Relaxed point defects in InSc3O10Ba6S4Cu4 (Amm2)

Each is one defect in a periodic cell, named by the atoms that it adds and removes. Nearby atoms may have rearranged, and its site needn't be the most stable one. Unless it was free, the lattice is the bulk crystal's, which may come from another functional.

In in place of one Sc atom (Ba24Cu16In5O40S16Sc11, charge -2), relaxed in r2SCAN:
112
Lattice="0 -11.7375 0 -11.7375 0 0 -5.8687 2.9344 -13.6536" pbc="T T T"
Ba -8.802 -8.717 -13.578
Ba -11.651 -5.867 -13.586
O -8.81 -5.882 -13.646
Ba -5.949 -5.864 -13.593
Ba -8.802 -3.022 -13.596
Sc -14.669 -5.861 -11.681
O -10.363 -4.306 -11.653
O -7.24 -4.307 -11.665
In -11.809 -2.862 -11.664
In -5.793 -2.865 -11.664
Sc -14.671 -0.005 -11.707
Sc -8.799 0.003 -11.664
In -11.803 -8.875 -11.647
In -5.797 -8.873 -11.646
O -10.361 -7.428 -11.624
O -7.241 -7.428 -11.646
O -16.097 -7.31 -11.336
O -13.242 -7.312 -11.344
In -8.799 -5.865 -11.338
O -16.1 -4.426 -11.32
O -13.239 -4.424 -11.325
O -16.092 -1.419 -11.293
O -13.25 -1.419 -11.295
O -10.247 -1.427 -11.33
O -7.356 -1.43 -11.325
O -16.089 1.417 -11.301
O -13.251 1.417 -11.31
O -10.243 1.429 -11.313
O -7.358 1.431 -11.312
Ba -8.802 -8.715 -9.695
Ba -11.653 -5.866 -9.708
Ba -5.948 -5.869 -9.709
Ba -8.806 -3.019 -9.712
Ba -14.671 -8.775 -9.618
Ba -14.67 -2.96 -9.605
Ba -11.713 -0.002 -9.605
Ba -5.893 -0.001 -9.602
S -11.759 -8.804 -8.081
S -5.857 -8.796 -8.083
S -14.667 -5.875 -8.078
S -11.75 -2.931 -8.06
S -5.859 -2.94 -8.053
S -14.674 0.01 -8.077
S -8.808 0.017 -8.052
S -8.819 -5.883 -7.537
Cu -7.398 -1.515 -6.856
Cu -13.23 -10.265 -6.792
Cu -4.386 -10.253 -6.801
Cu -10.256 -10.211 -6.81
Cu -7.359 -10.204 -6.797
Cu -10.403 -7.449 -6.774
Cu -7.231 -7.447 -6.792
Cu -13.188 -7.294 -6.797
Cu -4.421 -7.299 -6.793
Cu -13.186 -4.475 -6.797
Cu -4.424 -4.493 -6.812
Cu -10.382 -4.311 -6.812
Cu -7.24 -4.327 -6.803
Cu -10.232 -1.51 -6.827
Cu -13.238 -1.429 -6.797
Cu -4.371 -1.432 -6.783
S -2.934 -2.942 -5.563
S -11.749 0.011 -5.554
S -5.863 0.011 -5.563
S -2.934 -8.799 -5.54
S -8.801 -2.879 -5.461
S -8.808 -8.859 -5.446
S -11.808 -5.884 -5.429
S -5.805 -5.89 -5.436
Ba -8.804 -5.877 -4.109
Ba -11.755 -8.82 -3.963
Ba -5.852 -8.815 -3.968
Ba -2.937 -5.876 -3.962
Ba -11.756 -2.92 -4.04
Ba -5.848 -2.924 -4.043
Ba -8.802 0.006 -4.04
Ba -2.929 0.007 -3.98
O -10.259 -4.391 -2.376
O -7.346 -4.39 -2.375
O -10.254 -10.285 -2.297
O -7.344 -10.284 -2.294
O -4.401 -10.281 -2.262
O -10.252 -7.329 -2.327
O -7.352 -7.328 -2.325
O -4.407 -4.376 -2.298
O -1.458 -4.377 -2.296
O -10.262 -1.477 -2.349
O -7.336 -1.477 -2.345
O -4.402 -1.481 -2.322
O -1.458 -1.481 -2.316
O -1.463 -10.282 -2.246
O -4.406 -7.336 -2.238
O -1.464 -7.338 -2.235
Sc -11.725 -5.861 -2.053
Sc -5.879 -5.859 -2.056
Sc -8.801 -2.936 -2.075
Sc -8.8 -8.802 -2.023
Sc -2.931 -2.931 -1.997
Sc -11.725 -0.011 -2.024
Sc -5.87 -0.011 -2.024
Sc -2.937 -8.808 -1.927
Ba -8.803 -5.883 -0.155
O -11.59 -5.735 -0.108
O -6.007 -5.736 -0.11
Ba -11.743 -2.941 -0.115
O -8.803 -2.945 -0.057
Ba -5.854 -2.938 -0.113
O -11.606 -0.14 -0.088
O -5.976 -0.133 -0.088
Ba -8.797 0.017 -0.109
O -8.803 -8.791 -0.028
O -2.931 -2.92 -0.01

In in place of one Sc atom (Ba24Cu16In5O40S16Sc11, charge -1, atomic moments summing to 0.7 μB), loosely relaxed in r2SCAN:
112
Lattice="0 -11.7375 0 -11.7375 0 0 -5.8687 2.9344 -13.6536" pbc="T T T"
Ba -8.798 -8.771 -13.635
Ba -11.704 -5.868 -13.638
Ba -5.901 -5.872 -13.638
Ba -8.801 -2.97 -13.638
Sc -14.672 -5.867 -11.689
Sc -14.669 -0.001 -11.695
Sc -8.802 0 -11.685
In -5.82 -8.853 -11.632
In -11.782 -8.849 -11.635
In -11.786 -2.888 -11.64
In -5.819 -2.888 -11.641
O -7.28 -7.395 -11.458
In -8.801 -5.869 -11.54
O -10.326 -4.346 -11.462
O -7.28 -4.345 -11.461
O -10.324 -7.391 -11.447
O -16.099 -7.315 -11.353
O -13.244 -7.314 -11.355
O -13.245 -4.421 -11.354
O -10.251 -1.427 -11.352
O -7.357 -1.43 -11.351
O -16.1 -4.424 -11.348
O -16.098 -1.425 -11.342
O -13.246 -1.426 -11.332
O -16.095 1.424 -11.334
O -13.244 1.426 -11.348
O -10.247 1.427 -11.348
O -7.355 1.425 -11.349
Ba -8.803 -8.775 -9.653
Ba -11.708 -5.868 -9.656
Ba -5.902 -5.867 -9.657
Ba -8.804 -2.965 -9.658
Ba -14.669 -8.805 -9.619
Ba -14.675 -2.932 -9.613
Ba -11.739 0 -9.616
Ba -5.869 -0.004 -9.615
S -11.746 -8.804 -8.066
S -5.868 -8.801 -8.068
S -14.673 -5.872 -8.087
S -11.747 -2.938 -8.06
S -5.868 -2.933 -8.057
S -14.672 0.005 -8.08
S -8.806 0.002 -8.068
S -8.807 -5.869 -7.847
Cu -4.402 -10.267 -6.823
Cu -10.27 -10.25 -6.821
Cu -7.346 -10.243 -6.8
Cu -10.31 -7.369 -6.781
Cu -7.316 -7.37 -6.799
Cu -13.204 -7.315 -6.823
Cu -4.41 -7.318 -6.807
Cu -13.206 -4.441 -6.804
Cu -10.299 -4.368 -6.8
Cu -7.313 -4.362 -6.784
Cu -4.405 -4.427 -6.822
Cu -10.271 -1.487 -6.815
Cu -7.351 -1.472 -6.825
Cu -13.21 -1.448 -6.817
Cu -4.396 -1.436 -6.803
Cu -13.216 1.459 -6.807
S -2.934 -8.801 -5.555
S -2.935 -2.932 -5.558
S -8.81 -8.833 -5.496
S -11.766 -5.873 -5.492
S -5.838 -5.871 -5.501
S -8.806 -2.902 -5.501
S -11.739 0.002 -5.542
S -5.868 0.007 -5.544
Ba -11.745 -8.809 -4
Ba -5.86 -8.806 -4
Ba -8.803 -5.871 -4.048
Ba -2.933 -5.873 -3.996
Ba -11.743 -2.932 -4.023
Ba -5.86 -2.929 -4.025
Ba -8.801 0 -4.022
Ba -2.933 0.003 -4.006
O -10.263 -10.274 -2.295
O -7.337 -10.274 -2.294
O -4.398 -10.274 -2.291
O -1.465 -10.277 -2.282
O -10.26 -7.338 -2.308
O -7.341 -7.335 -2.308
O -4.4 -7.338 -2.274
O -1.466 -7.34 -2.278
O -10.261 -4.398 -2.324
O -7.339 -4.397 -2.327
O -4.4 -4.393 -2.299
O -1.464 -4.395 -2.294
O -10.263 -1.476 -2.312
O -7.335 -1.474 -2.308
O -4.396 -1.474 -2.303
O -1.465 -1.475 -2.304
Sc -8.799 -8.805 -2.022
Sc -2.933 -8.807 -1.99
Sc -11.73 -5.869 -2.033
Sc -5.869 -5.866 -2.031
Sc -8.798 -2.937 -2.036
Sc -2.93 -2.936 -2.012
Sc -11.73 -0.007 -2.022
Sc -5.865 -0.004 -2.024
Ba -8.801 -5.884 -0.072
O -11.681 -5.82 -0.082
O -5.924 -5.814 -0.081
Ba -11.747 -2.938 -0.063
Ba -5.853 -2.936 -0.062
O -11.684 -0.057 -0.073
Ba -8.798 0.014 -0.063
O -5.907 -0.049 -0.075
O -8.804 -8.799 -0.031
O -2.937 -8.811 -0.029
O -8.802 -2.94 -0.036
O -2.933 -2.933 -0.026
